Relaxed structures from a DFT study of these cases:
- bulk wurtzite AlN; stress-free
- bulk cubic perovskite SrNbO3; stress-free
- a shorted capacitor of wurtzite AlN (0001) between NbO2-ended SrNbO3(001) electrodes; 8 cation planes thick, cubic perovskite SrNbO3 strained to fit the film, abrupt single-domain model

They can include metastable forms, forms that only their symmetry keeps from distorting, and reference structures, such as a clean host or a free molecule. Many lattices were held, and may come from another functional. Learned potentials proposed many of the starting structures, and made any amorphous part.

A periodic stack of film and electrode (72 Al, 72 N, 20 Nb, 55 O and 15 Sr atoms), relaxed in r2SCAN+rVV10 with its third lattice vector free:
234
Lattice="0 5.3705 0 -13.953 2.6853 0 5.557 -1.4788 35.2114" pbc="T T T"
Al -7.832 2.649 0.006
Al -3.011 5.339 0.014
Al -9.281 5.293 0.148
Al -1.559 2.603 0.18
N -4.649 2.688 1.774
N -12.398 5.366 1.8
N -6.194 5.372 1.773
N 0.031 -0.012 1.892
N -10.876 2.672 1.877
N -7.724 2.676 1.899
N -3.122 5.361 1.905
N -1.542 2.681 2.022
N -9.305 5.367 1.998
Al -4.663 0.905 2.419
Al -6.183 3.589 2.417
Al -1.542 0.862 2.472
Al -9.304 3.55 2.459
Al -12.397 3.589 2.46
Al -3.121 3.576 2.473
Al 0.032 3.58 2.479
Al -10.873 6.265 2.471
Al -7.727 6.26 2.462
N -4.66 0.903 4.327
N -6.189 3.587 4.326
N -1.547 0.872 4.371
N -12.398 3.588 4.359
N -9.3 3.558 4.362
N -3.118 3.573 4.366
N 0.02 3.576 4.373
N -10.864 6.261 4.367
N -7.731 6.257 4.358
Al 0.009 -0.005 4.946
Al -10.853 2.679 4.944
Al -7.74 2.681 4.925
Al -4.658 2.682 4.941
Al -1.548 2.677 4.919
Al -9.298 5.361 4.916
Al -6.191 5.366 4.939
Al -3.11 5.368 4.93
Al -12.398 5.365 4.966
N 0.006 -0.005 6.842
N -10.852 2.679 6.841
N -7.743 2.681 6.829
N -4.655 2.677 6.837
N -1.549 2.682 6.827
N -9.299 5.366 6.825
N -6.196 5.363 6.835
N -3.106 5.368 6.832
N -12.4 5.361 6.855
Al -4.651 0.89 7.421
Al -1.548 0.891 7.407
Al -12.399 3.571 7.43
Al -9.298 3.576 7.409
Al -6.2 3.575 7.421
Al -3.099 3.575 7.409
Al -0.001 3.575 7.419
Al -10.846 6.26 7.419
Al -7.751 6.26 7.41
N -4.651 0.891 9.319
N -1.547 0.889 9.308
N -12.4 3.57 9.326
N -9.302 3.574 9.311
N -6.2 3.576 9.319
N -3.099 3.574 9.311
N 0.002 3.574 9.318
N -10.849 6.259 9.318
N -7.752 6.259 9.313
Al 0 -0.007 9.903
Al -10.849 2.676 9.905
Al -7.754 2.681 9.892
Al -4.648 2.682 9.897
Al -1.547 2.677 9.893
Al 1.553 2.678 9.898
Al -9.303 5.361 9.898
Al -6.203 5.367 9.898
Al -3.095 5.366 9.888
N 0 -0.009 11.806
N -10.847 2.674 11.809
N -7.754 2.682 11.79
N -4.646 2.683 11.8
N -1.544 2.675 11.79
N 1.554 2.674 11.796
N -9.305 5.36 11.798
N -6.203 5.368 11.802
N -3.094 5.368 11.784
Al -4.64 0.887 12.366
Al -1.551 0.89 12.387
Al 1.553 0.887 12.387
Al -9.299 3.574 12.392
Al -6.205 3.571 12.371
Al -3.085 3.582 12.365
Al 0.007 3.566 12.381
Al -10.855 6.251 12.39
Al -7.762 6.266 12.369
N -4.641 0.885 14.268
N -1.56 0.893 14.29
N 1.551 0.878 14.285
N -9.293 3.577 14.299
N -6.205 3.57 14.275
N -3.075 3.588 14.258
N 0.011 3.559 14.276
N -10.861 6.244 14.291
N -7.773 6.274 14.265
Al -4.62 2.691 14.802
Al -6.22 5.38 14.802
Al -0.007 -0.02 14.854
Al -10.85 2.668 14.866
Al -7.752 2.676 14.886
Al -1.538 2.685 14.873
Al 1.546 2.658 14.892
Al -9.308 5.369 14.877
Al -3.096 5.358 14.885
N -0.039 -0.037 16.728
N -4.594 2.71 16.675
N -6.243 5.403 16.675
N -10.827 2.649 16.751
N 1.546 2.632 16.809
N -7.711 2.686 16.833
N -1.53 2.707 16.778
N -9.307 5.389 16.789
N -3.137 5.362 16.83
Al -4.707 0.949 17.217
Al -6.127 3.638 17.203
Al 1.526 0.807 17.393
Al -1.54 0.889 17.381
Al -9.318 3.571 17.387
Al -3.075 3.556 17.401
Al 0.028 3.581 17.391
Al -10.879 6.246 17.368
Al -7.756 6.251 17.39
O -5.674 3.757 18.938
O -5.119 1.058 18.966
O -2.896 3.474 19.238
O 0.063 3.559 19.239
O -10.89 6.213 19.216
O -7.894 6.173 19.234
Nb -1.384 2.128 19.816
Nb -9.353 4.873 19.829
Nb 1.637 -0.457 19.866
Nb -6.425 2.279 20.02
Nb -4.349 4.924 20.011
O 3.042 0.775 20.249
O 0.125 0.91 20.233
O -2.797 0.816 20.337
O -7.978 3.564 20.342
Sr 1.589 2.105 21.905
Sr -9.451 2.242 21.947
Sr -1.275 4.905 21.904
O 1.328 4.62 21.986
O -9.647 5.065 21.952
O -6.823 1.999 22.073
O -1.35 2.362 22.066
O -3.982 4.701 22.104
Sr -3.991 2.125 22.177
Sr -6.801 4.832 22.206
O 3.073 0.558 23.874
Nb 1.452 -0.541 24.011
O 0.424 1.153 23.968
O -8.254 3.501 24.002
Nb -9.694 4.82 24.023
O -2.332 0.511 24.089
Nb -6.832 2.148 24.118
Nb -1.247 2.165 24.091
O 2.641 3.259 24.111
O -5.592 3.668 24.146
Nb -3.997 4.805 24.134
O -5.239 0.968 24.161
O -0.237 3.845 24.189
O -8.284 6.183 24.156
O -2.933 3.158 24.294
Sr -9.671 2.14 26.028
O 1.516 -0.475 26.125
Sr 1.501 2.158 26.137
O -9.691 4.763 26.1
Sr -6.859 4.831 26.123
O -1.18 2.088 26.18
O -6.885 2.164 26.186
O -4.092 4.86 26.19
Sr -4.091 2.153 26.278
Sr -1.321 4.813 26.265
O -2.666 3.497 28.12
O 3.225 3.798 28.062
Nb 1.553 -0.536 28.23
O -2.695 0.817 28.16
O -5.315 1.038 28.241
O 2.586 1.14 28.17
Nb -6.932 2.137 28.243
Nb 4.294 2.134 28.225
O -8.633 3.139 28.162
O 0.364 3.261 28.169
O -5.739 3.714 28.203
O -7.972 5.82 28.157
O -0.072 0.545 28.255
Nb -1.255 2.114 28.26
Nb -4.123 4.856 28.289
O 4.268 2.179 30.124
O 1.627 -0.586 30.173
O -1.317 2.174 30.204
O -4.052 4.79 30.195
O -6.94 2.139 30.258
Sr 1.576 2.141 30.435
Sr -1.353 4.835 30.429
Sr 4.285 -0.545 30.514
Sr -4.078 2.129 30.503
Sr -6.895 4.834 30.493
O 0.131 0.807 32.033
O 2.911 0.806 32.148
O -2.693 3.479 32.14
O 0.099 3.506 32.065
O -5.433 0.782 32.179
O -2.674 0.792 32.151
O -8.315 3.509 32.192
O -5.444 3.493 32.179
O 2.894 3.472 32.19
O -8.328 6.152 32.229
Nb 1.505 -0.542 32.507
Nb -6.879 2.142 32.452
Nb -1.281 2.15 32.499
Nb 4.265 2.14 32.846
Nb -4.055 4.823 32.788
N 0.978 -0.587 34.469
N -6.848 2.1 34.493
N -0.707 2.095 34.46
N 2.608 2.096 34.635
N 5.441 2.097 34.633
N -5.179 4.784 34.6
N -2.326 4.782 34.623
N -3.745 2.112 34.746
N 4.016 -0.57 34.762
Al 0.977 1.264 35.059
Al -6.844 3.941 35.079
Al -0.709 3.944 35.056
Al 5.523 -1.464 35.193
Al -5.256 1.222 35.175
